Relaxed surfaces of Ni4GeAs (Pnma)

Miller indices refer to the conventional cell with roughly a = 6.3 Å, b = 3.1 Å, c = 14.9 Å. A slab's termination, or an adsorbate's site, needn't be the most stable one. Unless it was free, the lattice is the bulk crystal's, which may come from another functional.

A (111) slab (16 As, 16 Ge and 64 Ni atoms), relaxed in r2SCAN:
96
Lattice="6.9756 0 0 1.3344 15.2191 0 0 0 25.0646" pbc="T T F"
As 5.975 7.1 7.257
Ni 5.198 4.957 7.75
Ge 2.833 5.032 7.833
Ni 0.64 5.694 7.795
As 2.117 1.298 7.966
Ni 2.415 14.501 7.956
Ni 4.907 14.771 8.036
Ni 3.649 2.893 8.237
Ni 7.616 8.476 8.181
Ge 3.699 12.68 8.175
As 7.165 14.46 8.188
Ni 5.193 8.913 8.324
As 2.925 8.805 8.386
Ni 1.171 3.423 8.562
Ni 1.326 12.355 8.738
Ge 5.846 3.019 8.831
Ni 4.085 6.766 8.865
Ge 6.631 10.6 8.908
Ni 0.145 1.134 9.212
Ni 5.795 12.777 9.269
Ni 1.696 6.809 9.597
Ni 4.176 10.839 9.559
Ni 4.637 1.024 9.713
Ni 6.611 5.049 9.868
Ni 1.729 10.091 9.92
Ni 4.095 4.494 10.057
Ni 3.711 14.303 10.241
Ni 2.504 2.293 10.409
Ni 6.614 8.564 10.491
Ni 8.083 14.152 10.456
Ge 1.757 4.586 10.626
Ni 3.954 8.563 10.606
As 5.346 6.64 10.832
Ge 2.488 12.188 10.762
As 5.859 14.272 11.04
Ni 6.958 2.888 11.173
Ni 7.11 11.705 11.195
As 1.076 0.726 11.306
As 1.776 8.3 11.384
Ge 4.512 2.615 11.579
Ni 3.132 6.306 11.563
Ge 5.291 10.141 11.745
Ni 4.626 12.374 11.695
Ni 5.805 0.72 12.053
Ni 7.412 6.356 12.105
Ni 5.331 4.716 12.257
Ni 2.891 10.311 12.318
Ni 3.152 0.56 12.386
Ni 2.75 3.919 12.746
Ni 2.489 13.67 12.679
Ni 7.286 9.514 12.807
Ni 5.205 7.874 12.959
Ni 6.812 13.51 13.011
Ge 7.326 4.089 13.319
Ni 1.015 1.856 13.369
Ni 2.509 7.924 13.501
Ge 1.129 11.615 13.486
As 3.866 5.93 13.681
As 4.566 13.504 13.758
Ni 5.507 2.525 13.869
Ni 5.659 11.342 13.892
As 8.092 15.177 14.025
As 7.271 7.59 14.233
Ge 3.153 2.042 14.303
Ge 3.885 9.644 14.439
Ni 1.687 5.667 14.459
Ni 4.533 0.078 14.608
Ni 6.003 5.666 14.573
Ni 3.137 11.937 14.656
Ni 3.264 15.146 14.824
Ni 1.546 9.736 15.008
Ni 3.912 4.139 15.144
Ni 6.005 9.18 15.196
Ni 7.98 13.206 15.352
Ni 1.465 3.391 15.505
Ni 3.945 7.421 15.467
Ni 6.821 1.453 15.796
Ni 5.496 13.096 15.853
Ge 5.986 3.629 16.157
Ni 1.557 7.464 16.199
Ge 6.771 11.211 16.233
Ni 4.315 1.875 16.327
Ni 4.47 10.807 16.503
Ni 7.424 5.317 16.74
As 2.716 5.425 16.679
Ni 1.992 11.337 16.827
Ge 1.942 1.55 16.89
Ni 5.001 5.754 16.883
As 6.786 14.989 16.877
Ni 2.069 14.678 17.029
As 3.524 12.932 17.099
Ni 4.561 14.948 17.108
Ge 2.808 9.198 17.231
Ni 5.001 8.536 17.269
Ni 7.419 9.272 17.315
As 6.642 7.13 17.808

A (111) slab (16 As, 16 Ge and 64 Ni atoms), relaxed in r2SCAN:
96
Lattice="6.9756 0 0 1.3344 15.2191 0 0 0 24.4847" pbc="T T F"
Ni 6.64 5.421 7.406
As 3.424 1.886 7.515
Ni 3.981 11.253 7.509
Ni 3.782 15.068 7.595
Ge 4.322 5.499 7.656
As 0.886 7.422 7.7
Ni 4.922 0.199 7.791
Ge 5.123 13.244 7.756
Ni 2.206 9.273 7.861
As 1.558 15.104 7.926
Ni 5.044 3.346 7.978
As 4.446 9.119 8.089
Ni 6.699 9.427 8.101
Ni 2.571 3.997 8.202
Ge 1.128 11.231 8.457
Ni 2.692 12.999 8.464
Ge 7.239 3.573 8.593
Ni 5.621 7.2 8.644
Ni 1.57 1.705 8.91
Ni 3.042 7.087 8.904
Ni 7.168 13.38 8.903
Ni 5.666 11.393 9.313
Ni 0.989 5.729 9.437
Ni 6.066 1.603 9.478
Ni 3.146 10.598 9.741
Ni 5.505 4.917 9.903
Ni 5.002 14.786 9.915
Ni 3.831 2.799 10.107
Ni 1.061 8.629 10.106
Ni 2.42 14.72 10.201
Ge 3.029 5.033 10.315
Ni 5.388 9.002 10.324
Ge 3.877 12.713 10.475
As 7.157 14.826 10.726
As 6.587 6.948 10.795
Ni 1.491 12.28 10.763
Ni 1.194 3.468 10.929
As 3.187 8.649 10.95
As 2.37 1.272 11.021
Ni 4.329 6.721 11.303
Ge 6.78 10.634 11.274
Ge 5.752 3.077 11.437
Ni 6.03 12.878 11.4
Ni 0.137 1.231 11.839
Ni 1.706 6.615 11.845
Ni 4.407 10.807 12.011
Ni 4.428 1.026 12.096
Ni 1.85 10.077 12.184
Ni 6.46 5.142 12.301
Ni 3.882 14.193 12.388
Ni 3.903 4.413 12.474
Ni 6.603 8.604 12.64
Ni 8.173 13.989 12.645
Ge 2.558 12.142 13.048
Ni 2.28 2.341 13.085
Ge 1.53 4.586 13.211
Ni 3.981 8.498 13.181
As 5.123 6.571 13.535
As 5.94 13.947 13.464
Ni 7.116 11.752 13.555
Ni 6.819 2.939 13.721
As 1.723 8.271 13.69
As 1.153 0.393 13.759
Ge 4.433 2.507 14.01
Ni 2.922 6.217 14.161
Ge 5.281 10.186 14.17
Ni 5.89 0.499 14.284
Ni 7.249 6.59 14.378
Ni 4.479 12.42 14.377
Ni 3.308 0.433 14.57
Ni 2.805 10.303 14.581
Ni 5.164 4.621 14.743
Ni 7.321 9.49 15.048
Ni 2.244 13.616 15.007
Ni 2.644 3.826 15.172
Ni 1.141 1.839 15.582
Ni 5.268 8.132 15.581
Ni 6.74 13.514 15.575
Ni 2.689 8.019 15.84
Ge 1.071 11.646 15.892
Ni 5.618 2.22 16.021
Ge 7.182 3.988 16.027
Ni 5.739 11.223 16.283
Ni 1.611 5.792 16.384
As 3.864 6.1 16.395
Ni 3.266 11.873 16.506
As 6.752 0.115 16.559
Ni 6.104 5.946 16.624
Ge 3.187 1.975 16.729
Ni 3.388 15.021 16.693
As 7.424 7.798 16.785
Ge 3.988 9.72 16.829
Ni 4.528 0.151 16.89
Ni 4.329 3.966 16.976
As 4.886 13.333 16.97
Ni 1.67 9.799 17.079

A (110) slab (16 As, 16 Ge and 64 Ni atoms), relaxed in r2SCAN:
96
Lattice="6.9756 0 0 0 14.9698 0 0 0 25.7167" pbc="T T F"
As 1.79 0.914 7.026
Ni 0.947 13.936 7.733
Ni 3.419 2.241 7.753
Ni 3.408 14.375 7.756
Ge 5.611 2.847 7.944
Ni 1 2.944 7.868
As 5.671 13.927 7.92
Ge 2.284 12.218 8.28
Ni 6.848 0.961 8.612
Ni 6.436 4.872 8.702
As 4.934 6.511 8.767
Ni 3.963 4.328 8.937
Ni 6.904 11.937 8.861
Ni 6.385 8.256 8.988
Ni 3.92 8.505 9.1
As 1.677 8.447 9.212
Ge 1.656 4.677 9.258
Ni 4.387 12.499 9.261
Ni 4.481 0.888 9.39
Ge 5.249 10.321 9.36
Ni 2.43 2.508 9.915
Ni 2.929 6.445 10.006
Ni 2.819 10.613 9.989
Ni 2.412 14.098 10.018
Ni 6.871 2.993 10.24
Ni 6.743 14.003 10.163
Ni 0.426 6.54 10.419
Ni 0.347 9.991 10.502
As 1.069 0.892 10.672
Ge 4.525 2.862 10.809
Ge 1.113 12.179 10.907
As 4.576 14.114 10.922
Ni 5.31 5.127 10.966
Ni 5.255 8.475 11.296
Ni 2.643 8.532 11.431
Ni 5.717 11.896 11.437
Ni 5.847 1.025 11.515
Ni 2.78 4.395 11.59
Ni 3.156 0.909 11.93
Ni 3.197 12.52 11.9
Ge 0.357 4.649 12.023
As 3.989 6.628 12.058
As 0.417 8.347 12.095
Ge 3.976 10.334 12.202
Ni 1.09 2.464 12.453
Ni 1.07 14.057 12.52
Ni 1.714 6.464 12.639
Ni 1.563 10.619 12.723
Ni 5.564 3.134 12.993
Ni 5.414 13.949 13.077
Ni 6.058 6.572 13.197
Ni 6.037 9.949 13.264
Ge 3.151 2.849 13.515
As 6.711 0.863 13.622
Ge 6.77 12.134 13.693
As 3.139 14.113 13.658
Ni 3.93 5.035 13.816
Ni 3.971 8.394 13.787
Ni 4.347 11.88 14.127
Ni 1.281 8.51 14.202
Ni 4.484 1.047 14.285
Ni 1.41 4.411 14.28
Ni 1.873 0.99 14.421
Ge 6.014 4.694 14.81
As 2.552 6.63 14.795
Ni 1.817 12.612 14.751
Ge 2.603 10.347 14.907
As 6.059 8.377 15.045
Ni 6.781 2.507 15.215
Ni 6.702 14.025 15.298
Ni 0.257 10.478 15.476
Ni 0.384 6.518 15.554
Ni 4.308 3.128 15.727
Ni 4.715 6.613 15.699
Ni 4.198 13.93 15.71
Ni 4.697 9.993 15.801
Ni 2.646 8.373 16.327
Ge 1.879 2.836 16.357
As 5.45 0.962 16.505
Ni 2.741 5.014 16.455
Ge 5.472 12.162 16.459
Ni 3.208 1.02 16.616
Ni 0.742 0.771 16.729
Ni 3.164 11.813 16.779
Ni 0.224 4.453 16.856
As 2.194 13.996 16.949
Ni 0.691 12.357 17.015
Ni 0.279 8.446 17.104
Ge 4.844 4.733 17.436
As 1.456 6.442 17.796
Ge 1.517 10.332 17.772
Ni 6.128 10.429 17.849
Ni 6.18 6.451 17.984
Ni 3.72 6.89 17.961
Ni 3.708 9.725 17.964
As 5.338 8.399 18.691

A (001) slab (4 As, 4 Ge and 16 Ni atoms), relaxed in r2SCAN:
24
Lattice="3.0509 0 0 0 6.273 0 0 0 27.2053" pbc="T T F"
As 2.288 1.559 6.931
Ni 0.763 3.272 7.226
Ni 2.288 5.472 7.34
Ni 0.763 0.875 8.588
Ge 0.763 4.823 8.97
Ni 2.288 2.887 9.262
Ni 2.288 6.028 10.509
Ge 0.763 1.689 10.759
Ni 0.763 3.972 11.151
Ni 0.763 0.242 12.578
Ni 2.288 2.394 12.676
As 2.288 4.728 12.721
As 0.763 1.545 14.484
Ni 0.763 3.879 14.53
Ni 2.288 6.031 14.628
Ni 2.288 2.301 16.055
Ge 2.288 4.584 16.447
Ni 0.763 0.245 16.697
Ni 0.763 3.386 17.943
Ge 2.288 1.45 18.236
Ni 2.288 5.398 18.617
Ni 0.763 0.801 19.866
Ni 2.288 3.001 19.98
As 0.763 4.714 20.274

A (012) slab (16 As, 16 Ge and 64 Ni atoms), relaxed in r2SCAN with the first 38 atoms held:
96
Lattice="6.273 0 0 0 16.1656 0 0 0 26.2258" pbc="T T F"
Ni 0.211 2.604 10.76
Ni 3.348 3.751 11.228
As 1.597 8.027 11.323
Ge 1.719 12.098 11.336
Ni 6.025 0.096 11.385
Ni 5.55 8.098 11.352
Ni 4.008 12.442 11.475
Ni 2.265 1.421 11.925
Ni 0.723 5.765 12.048
Ni 0.248 13.766 12.015
Ge 4.554 1.764 12.065
As 4.677 5.836 12.077
Ni 2.925 10.111 12.173
Ni 6.062 11.258 12.64
Ge 1.418 3.44 12.748
As 1.54 15.534 12.736
Ni 3.384 7.603 12.798
Ni 3.86 15.605 12.765
Ni 5.402 3.783 12.888
Ni 0.871 8.928 13.338
Ni 2.889 5.108 13.428
Ge 4.855 9.271 13.478
Ni 2.413 13.272 13.461
As 4.733 13.343 13.49
Ni 0.211 1.452 13.585
Ni 3.348 2.6 14.053
As 1.597 6.875 14.148
Ni 5.55 6.946 14.177
Ge 1.719 10.947 14.161
Ni 6.025 15.11 14.211
Ni 4.008 11.29 14.301
Ni 2.265 0.269 14.75
Ni 0.248 12.615 14.841
Ge 4.554 0.612 14.89
Ni 0.723 4.613 14.874
As 4.677 4.684 14.903
Ni 2.925 8.959 14.998
Ni 6.062 10.107 15.466
As 1.159 8.623 7.548
Ni 6.004 13.109 7.509
As 4.882 15.156 7.603
Ge 4.802 11.161 7.842
Ni 3.232 9.431 7.875
Ni 2.538 6.98 8.201
Ni 0.877 10.819 8.175
Ge 1.805 12.992 8.439
Ni 2.681 15.238 8.36
Ni 3.438 4.749 8.727
Ni 5.519 8.979 8.736
Ni 5.722 0.849 8.758
As 4.633 6.828 8.907
Ni 4.04 13.29 8.869
Ge 4.635 2.813 9.192
Ni 0.311 14.724 9.278
Ni 2.346 2.551 9.365
Ni 0.583 6.897 9.496
Ni 2.971 11.127 9.522
As 1.48 0.531 9.735
Ge 1.366 4.625 9.71
Ni 6.079 12.302 9.929
Ni 3.793 0.535 10.111
Ni 5.412 4.879 10.141
Ni 3.416 8.615 10.079
Ni 0.915 10.031 10.508
Ni 2.895 6.227 10.637
Ge 4.888 10.349 10.689
As 4.712 14.54 10.653
Ni 2.404 14.393 10.764
Ni 3.886 14.502 15.476
Ge 1.434 2.364 15.563
Ni 3.344 6.449 15.574
As 1.573 14.33 15.57
Ni 5.38 2.654 15.737
Ni 0.817 7.738 16.118
Ni 2.478 12.151 16.119
Ni 0.214 0.334 16.262
Ni 2.96 4.088 16.334
Ge 4.873 8.074 16.457
As 4.808 12.11 16.474
Ni 3.345 1.647 16.846
Ni 5.559 5.724 16.807
Ni 3.901 10.115 16.908
Ni 5.988 14.077 16.95
Ge 1.621 9.801 17.058
As 1.625 5.817 17.292
Ni 2.299 15.573 17.349
Ni 0.73 3.659 17.483
Ni 2.808 7.848 17.473
Ni 0.556 11.782 17.466
Ge 4.521 15.782 17.817
As 4.68 3.72 17.882
Ni 3.634 13.57 17.852
Ni 5.513 1.665 18.119
Ge 1.487 1.485 18.289
As 1.459 13.616 18.585
Ni 0.344 15.637 18.745
